Relaxed structures: Fm-3m TiC(100) on I4/mmm Sr4As2O(001)

5 cells of TiC(100) on 2 of Sr4As2O(001), with [031] along [1-10]; the film is strained by +0.1% and +0.1% in the plane and +0.2% along its normal. The learned potential PET-MAD placed the film on the substrate, for up to three pairs of terminations. DFT then relaxed up to 6 Å on each side of the interface, with the rest of the substrate held and the rest of the film rigid, and the same atoms of each slab alone.

The interface (12 As, 30 C, 6 O, 24 Sr and 30 Ti atoms), relaxed in r2SCAN+rVV10:
102
Lattice="4.8388 4.8388 0 -4.8388 4.8388 0 0 0 50.4" pbc="T T F"
Sr 0.001 0.007 7.468
Sr 0.001 4.846 7.468
As 2.416 2.415 8.001
As 2.416 7.254 8.001
O 0 4.838 10.072
O 0 9.676 10.072
Sr -0.003 2.42 10.2
Sr -2.421 4.838 10.198
Sr 2.418 4.838 10.198
Sr -0.003 7.259 10.2
As -2.419 2.419 12.456
As 2.419 2.419 12.456
Sr 0 0 13.066
Sr 0 4.839 13.066
Sr -2.419 2.419 15.568
Sr 2.419 2.419 15.568
As 0 0 16.178
As 0 4.839 16.178
O -2.419 2.419 18.393
Sr 0 2.419 18.393
O 2.419 2.419 18.393
Sr -2.419 4.839 18.393
Sr 2.419 4.839 18.393
Sr 0 7.258 18.393
As 0 0 20.607
As 0 4.839 20.607
Sr -2.419 2.419 21.217
Sr 2.419 2.419 21.217
Sr 0 0 23.719
Sr 0 4.839 23.719
As -2.419 2.419 24.329
As 2.419 2.419 24.329
Sr -2.42 4.836 26.43
O -0.004 0.005 26.474
Sr 0.005 2.421 26.526
O 0.004 4.836 26.479
Sr -0.005 7.26 26.538
Sr 2.42 4.846 26.628
As -2.437 2.505 28.764
As -2.403 7.177 28.765
Sr -0.206 4.8 29.296
Sr -4.631 4.883 29.303
C -0.924 4.393 32.02
C -3.88 5.33 32.024
Ti -2.881 3.383 32.092
C 1.937 3.441 32.133
Ti -1.922 6.342 32.089
C 2.94 6.284 32.134
C 0.017 7.283 32.068
Ti 0.018 2.442 32.196
Ti 3.868 4.376 32.267
Ti 1.007 5.349 32.261
C -2.879 3.415 34.234
C -1.923 6.31 34.233
C 0.018 2.443 34.257
Ti 1.95 3.394 34.298
Ti -0.965 4.386 34.27
C 3.894 4.372 34.286
Ti -3.836 5.34 34.271
C 0.98 5.353 34.283
Ti 2.925 6.331 34.299
Ti 0.018 7.282 34.283
Ti 0.018 2.443 36.436
Ti -2.885 3.415 36.431
C 1.952 3.409 36.424
C -0.951 4.382 36.413
Ti 3.893 4.378 36.436
C -3.851 5.344 36.414
Ti 0.982 5.347 36.436
Ti -1.917 6.311 36.431
C 2.924 6.316 36.424
C 0.018 7.282 36.42
C 0.018 2.442 38.594
C -2.885 3.41 38.594
Ti 1.954 3.412 38.586
Ti -0.95 4.38 38.586
C 3.889 4.377 38.594
Ti -3.853 5.348 38.586
C 0.986 5.345 38.594
C -1.917 6.313 38.594
Ti 2.921 6.316 38.586
Ti 0.018 7.283 38.586
Ti 0.018 2.444 40.731
Ti -2.885 3.412 40.731
C 1.952 3.41 40.747
C -0.951 4.378 40.747
Ti 3.889 4.38 40.731
C -3.854 5.346 40.747
Ti 0.986 5.348 40.731
Ti -1.918 6.316 40.731
C 2.92 6.314 40.747
C 0.017 7.281 40.747
Ti 1.953 3.412 42.82
Ti -0.951 4.379 42.82
Ti -3.854 5.347 42.82
Ti 2.92 6.315 42.82
Ti 0.017 7.283 42.82
C 0.017 2.443 42.92
C -2.886 3.411 42.92
C 3.888 4.378 42.92
C 0.985 5.346 42.92
C -1.918 6.314 42.92

The strained slab of Fm-3m TiC(100) alone (30 C and 30 Ti atoms), relaxed in r2SCAN+rVV10:
60
Lattice="4.8388 4.8388 0 -4.8388 4.8388 0 0 0 24" pbc="T T F"
C 1.955 3.412 6.592
C -0.948 4.379 6.592
C -3.852 5.347 6.592
C 2.923 6.315 6.592
C 0.019 7.283 6.592
Ti 0.02 2.444 6.679
Ti -2.884 3.412 6.679
Ti 3.891 4.379 6.679
Ti 0.987 5.347 6.679
Ti -1.916 6.315 6.679
C 0.02 2.444 8.756
C -2.884 3.411 8.756
Ti 1.955 3.412 8.774
Ti -0.948 4.379 8.774
C 3.891 4.379 8.756
Ti -3.851 5.347 8.774
C 0.987 5.347 8.756
C -1.916 6.315 8.756
Ti 2.923 6.315 8.774
Ti 0.02 7.283 8.774
Ti 0.02 2.444 10.925
Ti -2.883 3.411 10.925
C 1.955 3.411 10.913
C -0.948 4.379 10.913
Ti 3.891 4.379 10.925
C -3.851 5.347 10.913
Ti 0.988 5.347 10.925
Ti -1.916 6.315 10.925
C 2.923 6.315 10.913
C 0.02 7.282 10.913
C 0.02 2.442 13.086
C -2.883 3.41 13.086
Ti 1.956 3.412 13.079
Ti -0.948 4.38 13.079
C 3.891 4.377 13.086
Ti -3.851 5.348 13.079
C 0.988 5.345 13.086
C -1.915 6.313 13.086
Ti 2.923 6.316 13.079
Ti 0.02 7.283 13.079
Ti 0.02 2.444 15.223
Ti -2.883 3.412 15.223
C 1.954 3.41 15.24
C -0.949 4.378 15.24
Ti 3.891 4.38 15.223
C -3.852 5.346 15.24
Ti 0.988 5.348 15.223
Ti -1.916 6.316 15.223
C 2.922 6.314 15.24
C 0.019 7.281 15.24
Ti 1.955 3.412 17.312
Ti -0.949 4.379 17.312
Ti -3.852 5.347 17.312
Ti 2.922 6.315 17.312
Ti 0.019 7.283 17.312
C 0.019 2.443 17.412
C -2.884 3.411 17.412
C 3.89 4.378 17.412
C 0.987 5.346 17.412
C -1.916 6.314 17.412
